Relaxed crystal structures

LaAgTa2O7 (I-4m2), relaxed in r2SCAN:
{"group": "I-4m2", "cell": {"a": 3.885, "c": 21.499}, "sites": [["Ag", "2a", 0, 0, 0], ["La", "2c", 0, 0.5, 0.25], ["Ta", "4f", 0, 0.5, 0.6446], ["O", "2d", 0, 0.5, 0.75], ["O", "4e", 0, 0, 0.1638], ["O", "4e", 0, 0, 0.3351], ["O", "4f", 0, 0.5, 0.5613]]}

LaTiTaO6 (P212121), relaxed in r2SCAN:
{"group": "P2_12_12_1", "cell": {"a": 10.993, "b": 7.558, "c": 5.464}, "sites": [["La", "4a", 0.0425, 0.254, 0.7928], ["Ta", "4a", 0.1389, 0.9959, 0.2862], ["Ti", "4a", 0.1495, 0.5077, 0.2863], ["O", "4a", 0.9746, 0.0353, 0.4721], ["O", "4a", 0.9717, 0.4646, 0.4852], ["O", "4a", 0.2099, 0.0542, 0.6209], ["O", "4a", 0.2133, 0.4476, 0.6145], ["O", "4a", 0.1436, 0.2504, 0.2112], ["O", "4a", 0.8754, 0.2487, 0.1018]]}

LaZrTaO6 (P321), relaxed in r2SCAN:
{"group": "P321", "cell": {"a": 9.016, "c": 5.273}, "sites": [["La", "3e", 0.3936, 0, 0], ["Zr", "3f", 0.7171, 0, 0.5], ["Ta", "1a", 0, 0, 0], ["Ta", "2d", "1/3", "2/3", 0.4842], ["O", "6g", 0.1127, 0.9085, 0.774], ["O", "6g", 0.4755, 0.8667, 0.6954], ["O", "6g", 0.5457, 0.7914, 0.27]]}

LaTiTaO6 (P321), relaxed in r2SCAN:
{"group": "P321", "cell": {"a": 8.912, "c": 5.093}, "sites": [["La", "3e", 0.3876, 0, 0], ["Ti", "3f", 0.7069, 0, 0.5], ["Ta", "1a", 0, 0, 0], ["Ta", "2d", "1/3", "2/3", 0.4853], ["O", "6g", 0.0926, 0.887, 0.7622], ["O", "6g", 0.4782, 0.8698, 0.6986], ["O", "6g", 0.5509, 0.7983, 0.2722]]}

KLa2Ta3O11 (P321), relaxed in r2SCAN:
{"group": "P321", "cell": {"a": 6.43, "c": 6.501}, "sites": [["K", "1b", 0, 0, 0.5], ["La", "2d", "1/3", "2/3", 0.4563], ["Ta", "3e", 0.3476, 0, 0], ["O", "3e", 0.7642, 0, 0], ["O", "2d", "1/3", "2/3", 0.0421], ["O", "6g", 0.4074, 0.03, 0.294]]}

LaZrTaO6 (P321), relaxed in PBEsol:
{"group": "P321", "cell": {"a": 9.167, "c": 5.085}, "sites": [["La", "3e", 0.3806, 0, 0], ["Ta", "3f", 0.7037, 0, 0.5], ["Zr", "1a", 0, 0, 0], ["Zr", "2d", "1/3", "2/3", 0.4914], ["O", "6g", 0.098, 0.8867, 0.7537], ["O", "6g", 0.4798, 0.8799, 0.7059], ["O", "6g", 0.5614, 0.7981, 0.2767]]}

LaThTaO6 (P321), relaxed in r2SCAN:
{"group": "P321", "cell": {"a": 9.177, "c": 5.444}, "sites": [["La", "3e", 0.4067, 0, 0], ["Th", "3f", 0.741, 0, 0.5], ["Ta", "1a", 0, 0, 0], ["Ta", "2d", "1/3", "2/3", 0.4817], ["O", "6g", 0.1487, 0.9658, 0.77], ["O", "6g", 0.4812, 0.86, 0.7019], ["O", "6g", 0.5336, 0.7801, 0.2661]]}

LaThTaO6 (P321), relaxed in r2SCAN:
{"group": "P321", "cell": {"a": 9.284, "c": 5.368}, "sites": [["Th", "3e", 0.3903, 0, 0], ["La", "3f", 0.7388, 0, 0.5], ["Ta", "1a", 0, 0, 0], ["Ta", "2d", "1/3", "2/3", 0.4892], ["O", "6g", 0.1483, 0.9616, 0.7769], ["O", "6g", 0.4627, 0.8657, 0.7104], ["O", "6g", 0.5315, 0.7607, 0.2698]]}

LaThTaO6 (P-62c), relaxed in r2SCAN:
{"group": "P-62c", "cell": {"a": 9.124, "c": 10.93}, "sites": [["La", "6h", 0.4369, 0.0401, 0.25], ["Th", "6g", 0.7449, 0, 0], ["Ta", "2b", 0, 0, 0.25], ["Ta", "4f", "1/3", "2/3", 1.0075], ["O", "12i", 0.1586, 0.9818, 0.1332], ["O", "12i", 0.4843, 0.862, 0.1063], ["O", "12i", 0.5248, 0.7929, 0.8853]]}

LaCeTaO6 (P321), relaxed in r2SCAN:
{"group": "P321", "cell": {"a": 9.037, "c": 5.406}, "sites": [["La", "3e", 0.4099, 0, 0], ["Ce", "3f", 0.7405, 0, 0.5], ["Ta", "1a", 0, 0, 0], ["Ta", "2d", "1/3", "2/3", 0.4745], ["O", "6g", 0.1463, 0.9578, 0.7692], ["O", "6g", 0.4851, 0.8591, 0.6973], ["O", "6g", 0.5357, 0.7877, 0.2572]]}

LaCeTaO6 (P321), relaxed in r2SCAN:
{"group": "P321", "cell": {"a": 9.272, "c": 5.269}, "sites": [["Ce", "3e", 0.3853, 0, 0], ["La", "3f", 0.7361, 0, 0.5], ["Ta", "1a", 0, 0, 0], ["Ta", "2d", "1/3", "2/3", 0.4969], ["O", "6g", 0.1483, 0.9611, 0.7749], ["O", "6g", 0.4602, 0.8687, 0.7225], ["O", "6g", 0.5317, 0.7517, 0.2787]]}

LaSnTaO6 (P321), relaxed in PBEsol:
{"group": "P321", "cell": {"a": 9.036, "c": 5.155}, "sites": [["La", "3e", 0.389, 0, 0], ["Sn", "3f", 0.7121, 0, 0.5], ["Ta", "1a", 0, 0, 0], ["Ta", "2d", "1/3", "2/3", 0.4849], ["O", "6g", 0.1093, 0.9046, 0.7702], ["O", "6g", 0.4774, 0.8663, 0.7026], ["O", "6g", 0.5462, 0.7896, 0.2692]]}

LaTaTeO6 (P321), relaxed in r2SCAN:
{"group": "P321", "cell": {"a": 8.924, "c": 5.56}, "sites": [["La", "3e", 0.3915, 0, 0], ["Te", "3f", 0.7166, 0, 0.5], ["Ta", "1a", 0, 0, 0], ["Ta", "2d", "1/3", "2/3", 0.4633], ["O", "6g", 0.1308, 0.9209, 0.7943], ["O", "6g", 0.4819, 0.8678, 0.6739], ["O", "6g", 0.54, 0.797, 0.2579]]}

La3MgTa5O18 (P321), relaxed in PBEsol:
{"group": "P321", "cell": {"a": 8.994, "c": 5.144}, "sites": [["La", "3e", 0.3675, 0, 0], ["Ta", "3f", 0.7118, 0, 0.5], ["Mg", "1a", 0, 0, 0], ["Ta", "2d", "1/3", "2/3", 0.5037], ["O", "6g", 0.0997, 0.8856, 0.7496], ["O", "6g", 0.4674, 0.8738, 0.702], ["O", "6g", 0.5497, 0.7962, 0.2817]]}
